Relaxed structures from a DFT study of Cr on Hf's site in HfO2 (P21/c)

They can include metastable forms and reference structures, such as a clean host or a free molecule. Learned potentials proposed many of the starting structures, and made any amorphous part.

A periodic cell (CrHf47O96, net moment 2 μB), relaxed in HSE06:
144
Lattice="-4.2463 10.3485 -5.2284 4.2463 10.3485 5.2284 11.134 -5.1742 -5.2284" pbc="T T T"
Hf 7.721 7.508 -8.949
O 6.076 6.576 -8.127
O 6.704 4.019 -7.716
O 6.693 9.103 -7.725
O 3.404 6.875 -7.052
O 8.529 1.717 -7.042
O 8.396 6.721 -6.968
Hf 5.178 2.873 -6.759
Hf 5.15 7.928 -6.779
Hf -0.015 7.975 -6.756
Hf 7.337 0.227 -6.31
Hf 2.223 5.393 -6.31
Hf 2.233 10.552 -6.314
Hf 7.333 10.56 -6.315
Cr 7.535 5.39 -6.106
O 9.05 -0.878 -6.024
O 3.929 4.286 -6.006
O 8.944 4.291 -5.977
O 9.024 9.423 -5.997
O -1.202 9.457 -6.013
O 3.932 9.451 -6.015
O 10.916 -3.858 -5.399
O 5.904 6.424 -5.412
O 10.906 1.324 -5.346
O 5.777 1.357 -5.34
O 0.649 6.502 -5.334
O 10.884 6.484 -5.342
O 0.648 11.675 -5.34
O 5.777 11.67 -5.342
O 10.883 11.676 -5.345
O 6.315 3.872 -5.11
O 1.119 9.014 -5.108
O 6.236 8.992 -5.116
O 2.998 6.083 -4.45
O 8.145 6.071 -4.459
O 8.1 0.904 -4.443
O -2.168 11.232 -4.437
O 2.964 11.233 -4.43
O 8.094 11.23 -4.436
Hf 4.713 4.961 -4.167
Hf 9.791 -0.219 -4.135
Hf 9.836 4.95 -4.097
Hf -0.455 10.137 -4.144
Hf 4.675 10.128 -4.148
Hf 9.802 10.142 -4.132
Hf 9.817 15.337 -4.12
Hf 6.91 2.381 -3.703
Hf 12.029 2.359 -3.697
Hf 1.784 7.546 -3.7
Hf 12.031 7.547 -3.696
Hf 6.908 7.551 -3.722
Hf 1.77 12.715 -3.696
Hf 6.925 12.726 -3.684
Hf 12.015 12.766 -3.688
O 8.574 -1.657 -3.39
O 3.496 3.49 -3.402
O 8.623 3.482 -3.389
O 8.614 8.645 -3.402
O -1.637 8.657 -3.384
O 3.481 8.653 -3.393
O 3.472 13.828 -3.398
O 8.625 13.839 -3.4
O -1.684 13.773 -3.34
O 5.339 6.446 -2.762
O 5.338 1.262 -2.73
O 10.454 1.262 -2.729
O 0.189 6.449 -2.72
O 10.461 6.43 -2.722
O 0.182 11.6 -2.718
O 5.339 11.613 -2.732
O 10.467 11.63 -2.728
O 5.327 16.782 -2.723
O 5.792 -1.254 -2.494
O 0.675 3.931 -2.502
O 5.81 3.924 -2.493
O 10.946 3.912 -2.49
O 0.679 9.091 -2.491
O 5.814 9.093 -2.506
O 10.927 9.102 -2.496
O 0.643 14.244 -2.473
O 5.802 14.27 -2.494
O 2.534 1.699 -1.836
O 7.656 1.702 -1.818
O 12.778 1.688 -1.824
O 2.528 6.86 -1.821
O 7.661 6.857 -1.847
O 12.775 6.884 -1.823
O 2.517 12.049 -1.819
O 7.677 12.066 -1.822
O 2.518 17.222 -1.825
Hf -0.893 2.806 -1.536
Hf 4.24 2.799 -1.53
Hf 9.362 2.798 -1.513
Hf -0.896 7.957 -1.537
Hf 4.242 7.976 -1.528
Hf 9.356 7.981 -1.522
Hf -0.917 13.131 -1.497
Hf 4.234 13.156 -1.527
Hf 1.342 0.213 -1.105
Hf 1.338 5.382 -1.081
Hf 6.464 5.391 -1.086
Hf 11.596 5.391 -1.069
Hf 1.337 10.561 -1.091
Hf 6.478 10.586 -1.102
Hf 1.325 15.745 -1.082
O 3.027 4.256 -0.758
O 8.167 4.283 -0.781
O 13.298 4.291 -0.792
O 3.036 9.454 -0.789
O 8.17 9.463 -0.79
O 3.034 14.641 -0.786
O 4.883 6.491 -0.122
O 10.004 6.511 -0.114
O 4.892 11.68 -0.127
O 0.221 3.824 0.117
O 5.356 3.841 0.132
O 10.489 3.843 0.122
O 0.186 9.01 0.103
O 5.362 9.014 0.108
O 10.489 9.031 0.118
O 0.221 14.179 0.115
O 5.358 14.199 0.116
O 0.241 19.368 0.106
O 2.074 6.034 0.808
O 7.213 6.066 0.785
O 12.314 6.059 0.788
O 2.071 11.223 0.794
O 7.211 11.241 0.785
O 2.07 16.426 0.796
Hf 3.77 4.922 1.113
Hf 8.922 4.961 1.091
Hf 3.798 10.132 1.081
Hf 8.918 10.142 1.09
Hf 3.781 15.32 1.083
Hf 6.015 7.541 1.522
Hf 11.147 7.554 1.533
Hf 6.032 12.731 1.518
O 2.599 8.64 1.816
O 7.723 8.653 1.825
O 2.6 13.823 1.816
O 4.449 6.417 2.495
O 4.459 11.613 2.474
O 4.916 9.09 2.722
Hf 3.346 7.983 3.706

A periodic cell (CrHf47O96, charge -1, net moment 3 μB), relaxed in HSE06:
144
Lattice="-4.2463 10.3485 -5.2284 4.2463 10.3485 5.2284 11.134 -5.1742 -5.2284" pbc="T T T"
Hf 7.747 7.489 -8.897
O 6.065 6.565 -8.109
O 6.69 3.996 -7.72
O 6.682 9.113 -7.723
O 8.526 1.712 -7.046
O 8.45 6.806 -7.017
O 3.387 6.886 -7.045
Hf 5.164 2.86 -6.764
Hf 5.151 7.928 -6.767
Hf -0.02 7.971 -6.757
Hf 7.34 0.226 -6.312
Hf 2.218 5.394 -6.311
Hf 2.229 10.552 -6.31
Hf 7.333 10.563 -6.315
Cr 7.442 5.301 -6.095
O 9.049 -0.881 -6.023
O 3.926 4.291 -6.014
O 9.068 4.285 -6.001
O -1.197 9.46 -6.025
O 3.931 9.455 -6.014
O 9.042 9.463 -6.013
O 10.913 -3.864 -5.388
O 5.803 6.472 -5.368
O 5.773 1.35 -5.343
O 10.901 1.33 -5.342
O 0.641 6.503 -5.341
O 10.9 6.492 -5.337
O 0.647 11.678 -5.343
O 5.771 11.677 -5.341
O 10.885 11.682 -5.342
O 6.3 3.858 -5.113
O 1.118 9.012 -5.108
O 6.249 9.011 -5.115
O 8.095 0.896 -4.441
O 8.104 6.038 -4.431
O 2.971 6.062 -4.436
O -2.161 11.223 -4.449
O 2.961 11.229 -4.427
O 8.088 11.231 -4.429
Hf 4.706 4.975 -4.168
Hf 9.798 -0.225 -4.133
Hf 9.815 4.946 -4.139
Hf -0.456 10.131 -4.141
Hf 4.674 10.125 -4.148
Hf 9.802 10.138 -4.138
Hf 9.813 15.339 -4.119
Hf 6.909 2.375 -3.703
Hf 12.03 2.366 -3.698
Hf 1.774 7.542 -3.695
Hf 6.904 7.532 -3.736
Hf 12.026 7.548 -3.702
Hf 1.764 12.72 -3.693
Hf 6.917 12.725 -3.689
Hf 12.018 12.757 -3.689
O 8.57 -1.66 -3.396
O 3.498 3.479 -3.412
O 8.621 3.467 -3.393
O -1.626 8.633 -3.411
O 3.483 8.643 -3.399
O 8.618 8.634 -3.418
O -1.669 13.794 -3.381
O 3.478 13.823 -3.404
O 8.616 13.836 -3.405
O 5.336 1.259 -2.732
O 10.454 1.264 -2.728
O 0.204 6.426 -2.727
O 5.332 6.44 -2.739
O 10.46 6.434 -2.729
O 0.196 11.595 -2.725
O 5.335 11.612 -2.732
O 10.46 11.624 -2.729
O 5.321 16.78 -2.728
O 5.788 -1.254 -2.495
O 0.679 3.917 -2.496
O 5.81 3.924 -2.499
O 10.938 3.915 -2.493
O 0.683 9.088 -2.493
O 5.808 9.095 -2.505
O 10.927 9.102 -2.495
O 0.652 14.246 -2.49
O 5.801 14.271 -2.495
O 2.533 1.702 -1.835
O 7.651 1.702 -1.815
O 12.773 1.706 -1.815
O 2.523 6.871 -1.812
O 7.647 6.874 -1.834
O 12.775 6.884 -1.82
O 2.522 12.051 -1.82
O 7.666 12.068 -1.82
O 2.512 17.219 -1.822
Hf -0.889 2.803 -1.524
Hf 4.239 2.803 -1.534
Hf 9.362 2.801 -1.521
Hf -0.903 7.986 -1.52
Hf 4.24 7.977 -1.528
Hf 9.355 7.976 -1.532
Hf -0.98 13.095 -1.52
Hf 4.231 13.155 -1.528
Hf 1.34 0.216 -1.1
Hf 1.33 5.382 -1.078
Hf 6.46 5.393 -1.088
Hf 11.59 5.393 -1.081
Hf 1.333 10.562 -1.087
Hf 6.473 10.579 -1.102
Hf 1.311 15.726 -1.084
O 3.038 4.275 -0.778
O 8.168 4.29 -0.789
O 13.298 4.297 -0.795
O 3.049 9.467 -0.795
O 8.174 9.47 -0.8
O 3.034 14.64 -0.791
O 4.885 6.498 -0.115
O 10 6.509 -0.12
O 4.895 11.682 -0.125
O 0.223 3.828 0.122
O 5.361 3.842 0.121
O 10.487 3.844 0.119
O 0.254 9.013 0.121
O 5.367 9.016 0.111
O 10.485 9.026 0.116
O 0.223 14.186 0.124
O 5.356 14.198 0.117
O 0.241 19.369 0.109
O 2.076 6.04 0.807
O 7.207 6.059 0.79
O 12.305 6.054 0.789
O 2.085 11.233 0.794
O 7.208 11.232 0.788
O 2.065 16.411 0.797
Hf 3.779 4.93 1.107
Hf 8.92 4.961 1.088
Hf 3.798 10.134 1.082
Hf 8.919 10.138 1.086
Hf 3.778 15.316 1.088
Hf 6.013 7.539 1.527
Hf 11.148 7.554 1.533
Hf 6.031 12.731 1.52
O 2.61 8.64 1.817
O 7.725 8.644 1.817
O 2.604 13.82 1.821
O 4.443 6.42 2.499
O 4.459 11.609 2.479
O 4.923 9.089 2.725
Hf 3.347 7.986 3.709

A periodic cell (CrHf47O96, charge -2, net moment 4 μB), relaxed in HSE06:
144
Lattice="-4.2463 10.3485 -5.2284 4.2463 10.3485 5.2284 11.134 -5.1742 -5.2284" pbc="T T T"
Hf 7.796 7.55 -8.901
O 6.195 6.434 -7.975
O 6.639 3.823 -7.79
O 6.689 9.099 -7.728
O 8.525 1.7 -7.047
O 3.385 6.886 -7.038
O 8.545 7.003 -7.039
Hf -0.01 7.977 -6.756
Hf 5.124 2.821 -6.733
Cr 7.536 5.331 -6.742
Hf 5.156 7.92 -6.721
Hf 7.34 0.204 -6.322
Hf 2.21 5.391 -6.306
Hf 2.232 10.556 -6.312
Hf 7.341 10.568 -6.317
O 9.112 4.315 -6.058
O 9.059 -0.892 -6.022
O 3.895 4.296 -6.033
O -1.19 9.478 -6.033
O 3.941 9.455 -6.022
O 9.089 9.528 -6.041
O 5.763 1.269 -5.361
O 10.904 -3.844 -5.349
O 10.889 1.333 -5.339
O 0.62 6.507 -5.346
O 10.91 6.521 -5.34
O 0.652 11.678 -5.345
O 5.765 11.685 -5.346
O 10.9 11.698 -5.339
O 5.601 6.598 -5.22
O 6.132 3.731 -5.069
O 1.121 9.01 -5.116
O 6.285 9.049 -5.119
O 8.078 0.862 -4.431
O 2.914 6.018 -4.412
O -2.16 11.224 -4.427
O 2.96 11.213 -4.423
O 8.089 11.245 -4.433
O 8.089 6.08 -4.317
Hf 4.722 4.978 -4.178
Hf 9.707 4.984 -4.187
Hf 9.794 -0.228 -4.131
Hf -0.45 10.128 -4.141
Hf 4.685 10.119 -4.148
Hf 9.793 10.13 -4.134
Hf 9.802 15.301 -4.128
Hf 6.882 2.368 -3.716
Hf 12.013 2.392 -3.704
Hf 1.777 7.533 -3.699
Hf 6.888 7.506 -3.729
Hf 12.02 7.539 -3.697
Hf 1.771 12.716 -3.702
Hf 6.899 12.724 -3.696
Hf 12.011 12.722 -3.697
O 8.616 -1.718 -3.41
O 8.614 3.433 -3.423
O 3.486 3.469 -3.401
O -1.632 8.624 -3.431
O 3.488 8.63 -3.412
O 8.611 8.659 -3.405
O -1.616 13.831 -3.437
O 3.491 13.801 -3.422
O 8.571 13.843 -3.399
O 5.324 1.253 -2.732
O 10.454 1.255 -2.729
O 0.209 6.417 -2.73
O 5.322 6.416 -2.673
O 10.464 6.434 -2.722
O 0.205 11.604 -2.732
O 5.322 11.608 -2.733
O 10.452 11.574 -2.728
O 5.321 16.782 -2.731
O 5.805 -1.254 -2.5
O 0.68 3.913 -2.491
O 5.818 3.917 -2.481
O 10.924 3.915 -2.496
O 0.679 9.094 -2.507
O 5.789 9.105 -2.497
O 10.943 9.076 -2.495
O 0.698 14.279 -2.505
O 5.787 14.271 -2.496
O 2.52 1.716 -1.807
O 7.643 1.706 -1.802
O 12.767 1.73 -1.817
O 2.51 6.898 -1.803
O 7.618 6.918 -1.769
O 12.785 6.868 -1.82
O 2.514 12.058 -1.816
O 7.64 12.055 -1.815
O 2.512 17.241 -1.806
Hf -0.887 2.796 -1.522
Hf 4.238 2.816 -1.535
Hf 9.356 2.804 -1.535
Hf -0.9 7.992 -1.52
Hf 4.24 7.975 -1.529
Hf 9.349 7.967 -1.535
Hf 4.229 13.145 -1.529
Hf -0.9 13.161 -1.53
Hf 1.333 0.219 -1.084
Hf 1.329 5.395 -1.079
Hf 6.456 5.396 -1.083
Hf 11.578 5.385 -1.095
Hf 1.322 10.556 -1.078
Hf 6.465 10.564 -1.092
Hf 1.329 15.738 -1.078
O 3.054 4.314 -0.801
O 8.18 4.307 -0.805
O 13.299 4.294 -0.793
O 3.056 9.481 -0.801
O 8.174 9.471 -0.793
O 3.048 14.645 -0.804
O 4.887 6.515 -0.093
O 10.008 6.492 -0.115
O 4.894 11.677 -0.12
O 0.242 3.848 0.12
O 5.362 3.845 0.118
O 10.486 3.843 0.116
O 0.271 9.016 0.108
O 5.368 9.016 0.117
O 10.49 8.993 0.114
O 0.245 14.203 0.128
O 5.351 14.183 0.118
O 0.246 19.376 0.098
O 7.194 6.037 0.821
O 2.076 6.065 0.801
O 12.328 6.052 0.792
O 2.091 11.233 0.794
O 7.204 11.22 0.804
O 2.075 16.383 0.803
Hf 3.798 4.973 1.087
Hf 8.92 4.959 1.087
Hf 3.798 10.138 1.081
Hf 8.928 10.13 1.081
Hf 3.789 15.304 1.091
Hf 6.019 7.548 1.534
Hf 11.161 7.542 1.533
Hf 6.039 12.73 1.532
O 2.613 8.648 1.815
O 7.737 8.631 1.814
O 2.612 13.807 1.82
O 4.444 6.438 2.51
O 4.458 11.604 2.496
O 4.93 9.097 2.725
Hf 3.35 7.984 3.7

A periodic cell (CrHf47O96, net moment 2 μB), relaxed in DD-r2SCAN (22% exact exchange):
144
Lattice="-4.2408 10.328 -5.2028 4.2408 10.328 5.2028 11.0645 -5.164 -5.2028" pbc="T T T"
Hf 7.659 7.493 -8.901
O 6.02 6.558 -8.077
O 6.66 4.019 -7.677
O 6.644 9.086 -7.692
O 8.454 1.734 -6.991
O 3.352 6.883 -7
O 8.327 6.722 -6.924
Hf 5.135 2.864 -6.727
Hf 5.106 7.912 -6.742
Hf -0.032 7.956 -6.723
Hf 7.283 0.224 -6.279
Hf 2.192 5.38 -6.281
Hf 2.202 10.529 -6.283
Hf 7.278 10.536 -6.285
Cr 7.472 5.361 -6.08
O 9.003 -0.855 -6.013
O 3.906 4.297 -5.995
O 8.894 4.294 -5.963
O 8.975 9.423 -5.984
O -1.199 9.457 -6.002
O 3.909 9.454 -6.002
O 10.841 -3.849 -5.367
O 5.845 6.416 -5.38
O 10.832 1.324 -5.316
O 5.728 1.362 -5.309
O 0.624 6.492 -5.304
O 10.808 6.472 -5.312
O 0.624 11.655 -5.31
O 5.728 11.651 -5.311
O 10.809 11.655 -5.314
O 6.285 3.872 -5.096
O 1.105 8.995 -5.088
O 6.199 8.974 -5.096
O 8.035 0.884 -4.405
O 8.077 6.038 -4.423
O 2.956 6.052 -4.412
O -2.18 11.195 -4.404
O 2.924 11.192 -4.391
O 8.028 11.189 -4.397
Hf 9.735 -0.216 -4.114
Hf 9.778 4.946 -4.077
Hf 4.681 4.958 -4.148
Hf -0.462 10.121 -4.125
Hf 4.643 10.112 -4.127
Hf 9.745 10.126 -4.111
Hf 9.76 15.311 -4.1
Hf 6.866 2.381 -3.686
Hf 11.959 2.359 -3.68
Hf 1.764 7.535 -3.683
Hf 6.865 7.537 -3.706
Hf 11.96 7.536 -3.679
Hf 1.75 12.694 -3.678
Hf 6.881 12.705 -3.667
Hf 11.946 12.743 -3.671
O 8.535 -1.67 -3.391
O 3.484 3.465 -3.405
O 8.587 3.456 -3.39
O -1.625 8.622 -3.385
O 3.469 8.617 -3.394
O 8.578 8.608 -3.404
O 3.46 13.782 -3.398
O 8.593 13.79 -3.403
O -1.674 13.733 -3.34
O 5.3 1.258 -2.713
O 10.39 1.258 -2.712
O 0.175 6.433 -2.703
O 5.3 6.432 -2.742
O 10.397 6.416 -2.704
O 0.168 11.575 -2.7
O 5.3 11.589 -2.714
O 10.404 11.607 -2.71
O 5.287 16.747 -2.706
O 5.763 -1.249 -2.487
O 0.672 3.924 -2.495
O 5.782 3.92 -2.49
O 10.893 3.908 -2.483
O 0.675 9.074 -2.484
O 5.786 9.078 -2.499
O 10.874 9.086 -2.489
O 0.638 14.217 -2.467
O 5.775 14.244 -2.488
O 2.505 1.714 -1.813
O 7.601 1.719 -1.793
O 12.698 1.705 -1.799
O 2.498 6.866 -1.796
O 7.606 6.864 -1.821
O 12.694 6.892 -1.796
O 2.487 12.045 -1.793
O 7.623 12.062 -1.796
O 2.487 17.207 -1.8
Hf -0.89 2.798 -1.529
Hf 4.218 2.791 -1.524
Hf 9.315 2.79 -1.506
Hf -0.892 7.937 -1.53
Hf 4.219 7.958 -1.521
Hf 9.309 7.963 -1.514
Hf -0.923 13.098 -1.492
Hf 4.211 13.127 -1.52
Hf 1.331 0.211 -1.101
Hf 1.327 5.367 -1.076
Hf 6.427 5.378 -1.081
Hf 11.536 5.379 -1.065
Hf 1.326 10.538 -1.086
Hf 6.442 10.561 -1.097
Hf 1.313 15.709 -1.078
O 3.024 4.266 -0.771
O 8.14 4.296 -0.795
O 13.246 4.303 -0.807
O 3.034 9.455 -0.803
O 8.144 9.465 -0.805
O 3.031 14.631 -0.8
O 4.852 6.48 -0.116
O 9.95 6.502 -0.108
O 4.862 11.66 -0.121
O 0.228 3.815 0.112
O 5.339 3.832 0.124
O 10.446 3.834 0.116
O 0.192 8.992 0.097
O 5.344 8.996 0.102
O 10.445 9.014 0.112
O 0.226 14.148 0.109
O 5.339 14.17 0.11
O 0.248 19.328 0.102
O 2.053 6.005 0.82
O 7.167 6.036 0.798
O 12.244 6.028 0.802
O 2.049 11.182 0.807
O 7.165 11.2 0.797
O 2.049 16.375 0.808
Hf 3.758 4.917 1.106
Hf 8.884 4.955 1.086
Hf 3.784 10.116 1.075
Hf 8.881 10.126 1.084
Hf 3.768 15.293 1.078
Hf 5.989 7.53 1.514
Hf 11.096 7.543 1.525
Hf 6.006 12.71 1.509
O 2.606 8.604 1.789
O 7.705 8.618 1.798
O 2.607 13.776 1.789
O 4.428 6.403 2.488
O 4.438 11.589 2.467
O 4.907 9.074 2.703
Hf 3.343 7.964 3.687

A periodic cell (CrHf47O96, charge -1, net moment 3 μB), relaxed in DD-r2SCAN (22% exact exchange):
144
Lattice="-4.2408 10.328 -5.2028 4.2408 10.328 5.2028 11.0645 -5.164 -5.2028" pbc="T T T"
Hf 7.684 7.479 -8.855
O 6.013 6.545 -8.058
O 6.644 3.991 -7.686
O 6.635 9.096 -7.691
O 8.452 1.728 -6.996
O 8.382 6.808 -6.97
O 3.338 6.892 -6.994
Hf 5.121 2.851 -6.731
Hf 5.107 7.912 -6.732
Hf -0.036 7.953 -6.724
Hf 7.286 0.223 -6.283
Hf 2.188 5.382 -6.281
Hf 2.199 10.529 -6.28
Hf 7.279 10.54 -6.285
Cr 7.386 5.29 -6.073
O 9.004 -0.859 -6.012
O 3.903 4.302 -6.003
O 9.018 4.292 -5.986
O -1.193 9.462 -6.013
O 3.909 9.457 -6.001
O 8.995 9.464 -6.002
O 10.839 -3.852 -5.355
O 5.724 1.348 -5.313
O 10.827 1.331 -5.311
O 0.617 6.493 -5.31
O 5.753 6.462 -5.339
O 10.827 6.483 -5.307
O 0.623 11.658 -5.313
O 5.723 11.656 -5.31
O 10.812 11.662 -5.312
O 6.26 3.847 -5.093
O 1.105 8.993 -5.089
O 6.211 8.992 -5.095
O 8.031 0.876 -4.404
O 2.931 6.032 -4.398
O 8.038 6.009 -4.394
O -2.173 11.186 -4.414
O 2.921 11.188 -4.388
O 8.023 11.189 -4.391
Hf 9.742 -0.22 -4.113
Hf 9.756 4.941 -4.12
Hf 4.674 4.969 -4.148
Hf -0.463 10.116 -4.122
Hf 4.643 10.11 -4.127
Hf 9.746 10.122 -4.118
Hf 9.757 15.312 -4.099
Hf 6.864 2.375 -3.686
Hf 11.961 2.366 -3.68
Hf 1.755 7.531 -3.678
Hf 6.86 7.521 -3.718
Hf 11.956 7.537 -3.685
Hf 1.744 12.699 -3.676
Hf 6.873 12.704 -3.672
Hf 11.949 12.736 -3.671
O 8.533 -1.674 -3.397
O 8.583 3.442 -3.392
O 3.486 3.453 -3.413
O -1.613 8.6 -3.411
O 3.471 8.607 -3.4
O 8.581 8.599 -3.419
O -1.656 13.751 -3.381
O 3.467 13.777 -3.405
O 8.581 13.788 -3.407
O 5.297 1.255 -2.715
O 10.39 1.26 -2.71
O 0.19 6.412 -2.709
O 5.293 6.425 -2.722
O 10.396 6.42 -2.711
O 0.183 11.571 -2.708
O 5.296 11.587 -2.714
O 10.396 11.599 -2.711
O 5.282 16.745 -2.711
O 5.761 -1.249 -2.488
O 0.676 3.912 -2.49
O 5.782 3.919 -2.492
O 10.886 3.91 -2.487
O 0.68 9.074 -2.486
O 5.781 9.08 -2.499
O 10.874 9.085 -2.488
O 0.65 14.221 -2.483
O 5.774 14.245 -2.489
O 2.504 1.718 -1.811
O 7.596 1.719 -1.789
O 12.693 1.723 -1.789
O 2.494 6.877 -1.787
O 7.592 6.881 -1.808
O 12.695 6.891 -1.794
O 2.493 12.047 -1.794
O 7.611 12.063 -1.794
O 2.483 17.205 -1.797
Hf -0.886 2.795 -1.518
Hf 4.217 2.796 -1.527
Hf 9.315 2.793 -1.513
Hf -0.9 7.968 -1.512
Hf 4.218 7.959 -1.521
Hf 9.308 7.958 -1.524
Hf -0.974 13.069 -1.513
Hf 4.209 13.126 -1.52
Hf 1.331 0.214 -1.096
Hf 1.32 5.369 -1.074
Hf 6.425 5.38 -1.084
Hf 11.531 5.38 -1.077
Hf 1.324 10.539 -1.083
Hf 6.438 10.555 -1.097
Hf 1.302 15.693 -1.079
O 3.036 4.287 -0.792
O 8.141 4.302 -0.802
O 13.246 4.309 -0.809
O 3.048 9.469 -0.809
O 8.147 9.471 -0.814
O 3.033 14.631 -0.805
O 4.856 6.488 -0.11
O 9.947 6.499 -0.114
O 4.866 11.662 -0.12
O 0.23 3.819 0.116
O 5.343 3.834 0.115
O 10.444 3.835 0.113
O 0.26 8.995 0.115
O 5.349 8.997 0.105
O 10.442 9.006 0.11
O 0.23 14.157 0.117
O 5.338 14.169 0.11
O 0.248 19.33 0.102
O 2.056 6.011 0.819
O 7.162 6.028 0.803
O 12.238 6.024 0.803
O 2.066 11.192 0.807
O 7.163 11.191 0.801
O 2.045 16.361 0.81
Hf 3.767 4.926 1.101
Hf 8.883 4.955 1.082
Hf 3.786 10.118 1.076
Hf 8.882 10.122 1.08
Hf 3.766 15.29 1.082
Hf 5.988 7.529 1.519
Hf 11.098 7.543 1.524
Hf 6.006 12.709 1.511
O 2.618 8.604 1.79
O 7.708 8.608 1.79
O 2.612 13.774 1.794
O 4.423 6.407 2.492
O 4.44 11.585 2.472
O 4.915 9.074 2.706
Hf 3.345 7.967 3.691

A periodic cell (CrHf47O96, charge -2, net moment 4 μB), relaxed in DD-r2SCAN (22% exact exchange):
144
Lattice="-4.2408 10.328 -5.2028 4.2408 10.328 5.2028 11.0645 -5.164 -5.2028" pbc="T T T"
Hf 7.729 7.535 -8.855
O 6.13 6.422 -7.931
O 6.589 3.82 -7.758
O 6.638 9.085 -7.696
O 8.449 1.716 -6.995
O 3.333 6.894 -6.987
O 8.462 7.009 -6.981
Hf 5.084 2.812 -6.704
Cr 7.462 5.324 -6.67
Hf 5.11 7.904 -6.692
Hf -0.028 7.957 -6.723
Hf 7.284 0.201 -6.292
Hf 2.181 5.377 -6.276
Hf 2.2 10.532 -6.282
Hf 7.286 10.543 -6.288
O 9.013 -0.869 -6.012
O 3.875 4.306 -6.023
O 9.065 4.322 -6.037
O -1.188 9.479 -6.021
O 3.917 9.456 -6.01
O 9.043 9.531 -6.032
O 10.829 -3.836 -5.317
O 5.714 1.272 -5.329
O 10.815 1.332 -5.308
O 0.598 6.496 -5.314
O 10.834 6.508 -5.308
O 0.625 11.657 -5.314
O 5.715 11.663 -5.314
O 10.825 11.676 -5.308
O 5.564 6.583 -5.201
O 6.104 3.728 -5.057
O 1.107 8.99 -5.096
O 6.243 9.027 -5.1
O 8.012 0.84 -4.392
O 2.88 5.99 -4.376
O -2.176 11.181 -4.387
O 2.917 11.171 -4.384
O 8.021 11.2 -4.394
O 8.015 6.034 -4.268
Hf 4.692 4.97 -4.161
Hf 9.653 4.973 -4.162
Hf 9.737 -0.223 -4.112
Hf -0.458 10.111 -4.12
Hf 4.65 10.103 -4.128
Hf 9.735 10.113 -4.116
Hf 9.744 15.274 -4.107
Hf 6.839 2.368 -3.701
Hf 11.943 2.389 -3.686
Hf 1.757 7.52 -3.682
Hf 6.843 7.495 -3.712
Hf 11.949 7.527 -3.68
Hf 1.75 12.695 -3.685
Hf 6.852 12.701 -3.679
Hf 11.941 12.701 -3.679
O 8.577 -1.733 -3.413
O 3.475 3.443 -3.404
O 8.579 3.402 -3.424
O -1.62 8.588 -3.43
O 3.475 8.594 -3.412
O 8.575 8.618 -3.41
O -1.603 13.778 -3.439
O 3.478 13.753 -3.424
O 8.533 13.793 -3.405
O 5.285 1.25 -2.714
O 10.39 1.251 -2.71
O 0.194 6.403 -2.711
O 5.282 6.402 -2.661
O 10.399 6.42 -2.704
O 0.189 11.579 -2.713
O 5.281 11.581 -2.714
O 10.386 11.55 -2.71
O 5.28 16.746 -2.713
O 5.775 -1.249 -2.493
O 0.676 3.908 -2.484
O 5.789 3.912 -2.478
O 10.869 3.911 -2.491
O 0.676 9.078 -2.5
O 5.762 9.087 -2.492
O 10.888 9.062 -2.489
O 5.759 14.244 -2.49
O 0.692 14.252 -2.499
O 2.489 1.733 -1.782
O 7.585 1.724 -1.775
O 12.685 1.748 -1.789
O 2.48 6.903 -1.777
O 12.703 6.876 -1.793
O 2.482 12.055 -1.79
O 7.583 12.051 -1.789
O 2.481 17.226 -1.781
O 7.559 6.929 -1.741
Hf -0.885 2.788 -1.514
Hf 4.215 2.808 -1.528
Hf 9.308 2.794 -1.527
Hf 9.301 7.949 -1.527
Hf -0.9 7.973 -1.512
Hf 4.217 7.956 -1.522
Hf -0.901 13.128 -1.522
Hf 4.205 13.116 -1.522
Hf 1.323 0.216 -1.079
Hf 1.318 5.38 -1.075
Hf 6.421 5.383 -1.081
Hf 11.518 5.372 -1.09
Hf 1.311 10.532 -1.074
Hf 6.429 10.54 -1.089
Hf 1.318 15.703 -1.074
O 3.051 4.324 -0.815
O 8.152 4.32 -0.821
O 13.247 4.307 -0.809
O 3.054 9.482 -0.816
O 8.147 9.475 -0.809
O 3.045 14.637 -0.819
O 4.856 6.503 -0.09
O 9.952 6.483 -0.11
O 4.864 11.657 -0.114
O 0.248 3.836 0.115
O 5.344 3.835 0.11
O 10.441 3.833 0.109
O 0.278 8.995 0.103
O 5.349 8.996 0.11
O 10.445 8.975 0.107
O 0.25 14.171 0.12
O 5.332 14.154 0.112
O 0.252 19.335 0.092
O 2.054 6.03 0.816
O 7.147 6.004 0.833
O 12.255 6.019 0.806
O 2.069 11.191 0.808
O 7.157 11.177 0.818
O 2.053 16.331 0.816
Hf 3.783 4.963 1.082
Hf 8.881 4.953 1.082
Hf 3.785 10.121 1.076
Hf 8.889 10.113 1.075
Hf 3.775 15.277 1.086
Hf 5.993 7.535 1.524
Hf 11.108 7.53 1.524
Hf 6.012 12.709 1.523
O 2.621 8.609 1.787
O 7.719 8.593 1.786
O 2.619 13.76 1.793
O 4.424 6.422 2.501
O 4.437 11.579 2.489
O 4.921 9.081 2.705
Hf 3.346 7.965 3.682
